Relaxed point defects in In3Ca2Na3Sr2O10 (C2/m)

Each is one defect in a periodic cell, named by the atoms that it adds and removes. Nearby atoms may have rearranged, and its site needn't be the most stable one. Unless it was free, the lattice is the bulk crystal's, which may come from another functional.

One interstitial H atom (Ca6HIn9Na9O30Sr6, charge +1), loosely relaxed in r2SCAN:
61
Lattice="-7.8494 0 5.6418 -0.8518 -8.2963 -5.6317 0.8518 -8.2963 5.6317" pbc="T T T"
Na -1.888 -9.767 -2.848
Na -1.936 -6.782 -2.805
O -0.901 -11.536 -1.291
O -3.874 -6.708 -1.284
O -0.893 -5.037 -1.299
O -3.918 -9.827 -1.241
O -0.964 -8.286 -1.178
O -6.825 -8.237 -1.169
In -5.706 -6.634 -0.093
Ca -0.013 -13.307 -0.036
Ca -2.907 -11.547 -0.025
In -5.796 -9.87 -0.016
In -0.004 -9.926 0.017
In -2.883 -8.282 -0.026
In 0 -6.64 0.007
Ca -2.886 -4.998 -0.021
Ca -0.006 -3.247 -0.009
O -4.816 -8.242 1.122
O -1.891 -9.851 1.194
O -7.687 -9.661 1.216
O -1.887 -6.716 1.189
O -1.983 -13.366 1.256
O -4.902 -11.483 1.271
O -7.65 -6.816 1.291
O -4.899 -5.066 1.259
O -1.986 -3.204 1.266
H -7.446 -7.777 1.371
Na -1.068 -8.287 2.75
Sr -3.938 -13.314 2.784
Sr -1.047 -11.551 2.782
Sr -6.832 -11.483 2.799
Na -3.921 -9.784 2.79
Na -3.928 -6.766 2.797
Sr -1.04 -5.043 2.793
Sr -3.919 -3.213 2.806
Sr -6.786 -5.001 2.855
Na -6.822 -8.321 3.123
O -2.976 -11.525 4.331
O -0.205 -9.897 4.33
O -2.972 -5.039 4.335
O -5.867 -13.361 4.356
O -5.964 -6.703 4.436
O -0.169 -6.716 4.368
O -5.868 -3.182 4.355
O -5.966 -9.865 4.452
O -3.055 -8.283 4.456
In 0.728 -8.35 5.411
Ca -4.951 -11.563 5.628
In -2.091 -9.926 5.605
In -2.075 -6.649 5.608
Ca -4.951 -4.992 5.637
In -4.948 -8.277 5.656
O -1.057 -8.289 6.717
O -6.871 -8.282 6.803
O -3.937 -6.711 6.848
O -6.942 -11.568 6.919
O -3.943 -9.849 6.852
O -6.941 -5.009 6.921
Na -5.957 -9.806 8.394
Na -3.069 -8.282 8.41
Na -5.968 -6.743 8.412

One interstitial H atom (Ca6HIn9Na9O30Sr6, charge -1), loosely relaxed in r2SCAN:
61
Lattice="-7.8494 0 5.6418 -0.8518 -8.2963 -5.6317 0.8518 -8.2963 5.6317" pbc="T T T"
Na -1.921 -9.777 -2.767
Na -1.878 -6.785 -2.818
O -0.911 -5.072 -1.277
O -3.889 -9.876 -1.233
O -6.757 -8.266 -1.223
O -0.984 -8.304 -1.152
O -3.922 -6.759 -1.249
O -0.862 -11.555 -1.045
Ca -2.887 -11.58 0.033
In -5.769 -9.919 -0.033
In -2.888 -8.297 0.01
In -5.803 -6.682 -0.001
Ca -2.931 -5.051 -0.04
Ca -0.021 -3.257 0.123
O -7.538 -9.742 1.128
O -2.234 -3.269 1.13
O -4.776 -8.29 1.152
O -7.672 -6.739 1.244
O -1.889 -6.725 1.213
O -1.993 -13.384 1.325
O -4.89 -11.542 1.275
O -1.897 -9.843 1.266
O -4.908 -5.087 1.282
H -0.191 -3.109 2.155
Sr -3.963 -13.357 2.808
Sr -6.85 -11.508 2.835
Sr -1.011 -11.536 2.847
Na -3.928 -9.824 2.799
Na -6.806 -8.298 2.814
Na -1.025 -8.272 2.825
Na -3.905 -6.782 2.807
Sr -0.995 -5.016 2.799
Sr -3.943 -3.251 2.804
Sr -6.825 -5.059 2.85
O -3.018 -11.533 4.268
O -2.944 -5.056 4.347
O -5.867 -13.369 4.369
O -5.97 -9.851 4.438
O -0.161 -9.857 4.423
O -5.944 -6.757 4.396
O -0.151 -6.729 4.424
O -5.866 -3.244 4.356
O -3.032 -8.294 4.453
Ca -4.954 -11.575 5.631
In -2.084 -9.922 5.598
In -4.956 -8.295 5.633
In -7.843 -6.683 5.639
In -2.034 -6.671 5.628
Ca -4.949 -5.026 5.628
In -7.826 0.001 5.625
Ca -7.835 -13.333 5.685
In -7.837 -9.938 5.698
O -3.964 -9.845 6.847
O -6.867 -8.32 6.818
O -1.057 -8.307 6.789
O -3.917 -6.743 6.829
O -6.876 -5.203 6.891
O -6.89 -11.54 6.998
Na -3.085 -8.299 8.432
Na -5.973 -6.787 8.441
Na -5.975 -9.825 8.474

One interstitial H atom (Ca6HIn9Na9O30Sr6, charge +1), loosely relaxed in HSE06:
61
Lattice="-7.8494 0 5.6418 -0.8518 -8.2963 -5.6317 0.8518 -8.2963 5.6317" pbc="T T T"
Na -1.885 -9.771 -2.853
Na -1.933 -6.777 -2.808
O -0.894 -11.534 -1.294
O -3.875 -6.705 -1.273
O -0.886 -5.039 -1.296
O -3.926 -9.828 -1.232
O -0.97 -8.288 -1.168
O -6.831 -8.233 -1.148
In -5.703 -6.63 -0.088
Ca -0.013 -13.302 -0.036
Ca -2.907 -11.549 -0.027
In -5.799 -9.871 -0.014
In -0.003 -9.925 0.015
In -2.881 -8.285 -0.028
In 0 -6.643 0.003
Ca -2.884 -4.995 -0.02
Ca -0.005 -3.252 -0.007
O -4.811 -8.244 1.107
O -1.884 -9.854 1.185
O -7.689 -9.671 1.206
O -1.88 -6.716 1.182
O -1.994 -13.366 1.252
O -4.914 -11.482 1.275
O -7.649 -6.798 1.296
O -4.905 -5.064 1.262
O -1.995 -3.204 1.264
H -7.456 -7.752 1.353
Sr -3.935 -13.314 2.783
Sr -1.044 -11.554 2.781
Sr -6.835 -11.484 2.802
Na -3.919 -9.789 2.792
Na -1.065 -8.291 2.751
Na -3.932 -6.764 2.798
Sr -1.039 -5.043 2.793
Sr -3.913 -3.209 2.808
Sr -6.787 -4.996 2.859
Na -6.812 -8.328 3.122
O -2.968 -11.525 4.33
O -0.213 -9.909 4.337
O -2.963 -5.042 4.332
O -5.858 -13.365 4.357
O -5.969 -6.701 4.447
O -0.173 -6.712 4.377
O -5.858 -3.181 4.356
O -5.97 -9.873 4.461
O -3.061 -8.284 4.468
In 0.723 -8.359 5.404
Ca -4.95 -11.567 5.63
In -2.095 -9.928 5.604
In -2.076 -6.65 5.607
Ca -4.95 -4.991 5.638
In -4.948 -8.278 5.654
O -1.055 -8.291 6.701
O -3.937 -9.851 6.846
O -6.864 -8.283 6.787
O -3.932 -6.708 6.84
O -6.95 -11.564 6.918
O -6.949 -5.012 6.922
Na -5.956 -9.809 8.398
Na -3.067 -8.276 8.411
Na -5.969 -6.742 8.414

One interstitial H atom (Ca6HIn9Na9O30Sr6, charge -1), loosely relaxed in HSE06:
61
Lattice="-7.8494 0 5.6418 -0.8518 -8.2963 -5.6317 0.8518 -8.2963 5.6317" pbc="T T T"
Na -1.922 -9.779 -2.766
Na -1.882 -6.784 -2.818
O -0.905 -5.073 -1.277
O -3.893 -9.877 -1.222
O -6.762 -8.264 -1.207
O -3.929 -6.756 -1.236
O -0.99 -8.304 -1.135
O -0.857 -11.555 -1.037
Ca -2.887 -11.581 0.033
In -5.766 -9.92 -0.036
In -2.887 -8.295 0.012
In -5.804 -6.679 -0.003
Ca -2.93 -5.049 -0.04
Ca -0.021 -3.256 0.125
O -7.535 -9.742 1.117
O -4.773 -8.289 1.135
O -2.242 -3.27 1.129
O -7.665 -6.736 1.231
O -1.884 -6.722 1.204
O -2.002 -13.384 1.323
O -4.901 -11.542 1.275
O -1.893 -9.844 1.257
O -4.917 -5.085 1.279
H -0.171 -3.131 2.182
Sr -3.963 -13.357 2.809
Sr -6.862 -11.503 2.832
Sr -1.011 -11.532 2.849
Na -3.93 -9.827 2.799
Na -6.802 -8.297 2.81
Na -1.028 -8.276 2.826
Na -3.904 -6.777 2.806
Sr -0.989 -5.022 2.796
Sr -3.94 -3.249 2.803
Sr -6.824 -5.061 2.85
O -3.011 -11.532 4.268
O -2.932 -5.057 4.345
O -5.862 -13.365 4.367
O -5.977 -9.856 4.446
O -0.166 -9.857 4.433
O -5.949 -6.757 4.405
O -0.157 -6.726 4.433
O -5.852 -3.245 4.356
O -3.036 -8.294 4.47
Ca -4.954 -11.575 5.631
In -2.084 -9.921 5.598
In -4.956 -8.297 5.632
In -7.843 -6.685 5.634
In -2.035 -6.669 5.63
Ca -4.947 -5.027 5.628
Ca -7.836 -13.332 5.686
In -7.838 -9.937 5.699
O -3.959 -9.846 6.836
O -6.864 -8.322 6.799
O -1.052 -8.305 6.771
O -3.911 -6.74 6.818
O -6.883 -5.206 6.883
O -6.898 -11.54 6.999
Na -3.088 -8.297 8.435
Na -5.976 -6.785 8.439
Na -5.974 -9.828 8.475
In -6.974 -8.293 11.255

One interstitial H atom (Ca6HIn9Na9O30Sr6, atomic moments summing to 0.7 μB), relaxed in HSE06:
61
Lattice="-7.8494 0 5.6418 -0.8518 -8.2963 -5.6317 0.8518 -8.2963 5.6317" pbc="T T T"
Na -1.883 -9.798 -2.846
Na -2.008 -6.783 -2.73
O -0.908 -11.542 -1.298
O -3.851 -6.702 -1.278
O -0.877 -5.041 -1.284
O -3.906 -9.831 -1.237
O -6.847 -8.307 -1.152
O -0.978 -8.313 -1.145
In -5.618 -6.646 -0.108
Ca -0.013 -13.311 -0.035
Ca -2.912 -11.56 -0.027
In -5.8 -9.891 -0.012
In -2.851 -8.326 0.004
Ca -2.861 -4.989 -0.006
O -4.717 -8.34 1.132
O -2.027 -13.339 1.239
O -1.844 -9.891 1.199
O -7.694 -9.822 1.199
H -7.243 -6.899 1.211
O -1.862 -6.731 1.185
O -4.913 -11.518 1.258
O -4.81 -4.97 1.302
O -1.979 -3.22 1.273
O -8.174 -6.778 1.516
Sr -3.938 -13.312 2.763
Sr -1.025 -11.566 2.794
Sr -6.843 -11.513 2.796
Na -3.926 -9.809 2.806
Na -1.032 -8.306 2.789
Na -3.936 -6.777 2.791
Sr -1.029 -5.068 2.797
Sr -6.788 -5.013 2.829
Sr -3.905 -3.201 2.809
Na -6.928 -8.339 2.949
O -5.866 -13.306 4.285
O -2.958 -11.533 4.322
O -2.954 -5.058 4.327
O -5.857 -3.226 4.336
O -5.98 -9.863 4.425
O -0.201 -9.891 4.382
O -5.981 -6.725 4.409
O -0.174 -6.741 4.411
O -3.061 -8.29 4.457
Ca -4.949 -11.577 5.618
In -7.834 -9.942 5.643
In -2.084 -9.934 5.601
In 0.768 -8.355 5.57
In -4.953 -8.29 5.621
In -7.84 -6.66 5.632
In -2.069 -6.665 5.615
Ca -4.947 -5.013 5.614
Ca -7.846 -3.267 5.632
O -1.123 -8.326 6.739
O -3.945 -9.858 6.822
O -6.854 -8.296 6.775
O -3.941 -6.722 6.827
O -6.939 -11.563 6.912
O -6.943 -5.051 6.909
Na -5.968 -9.811 8.421
Na -3.059 -8.296 8.389
Na -5.971 -6.772 8.447
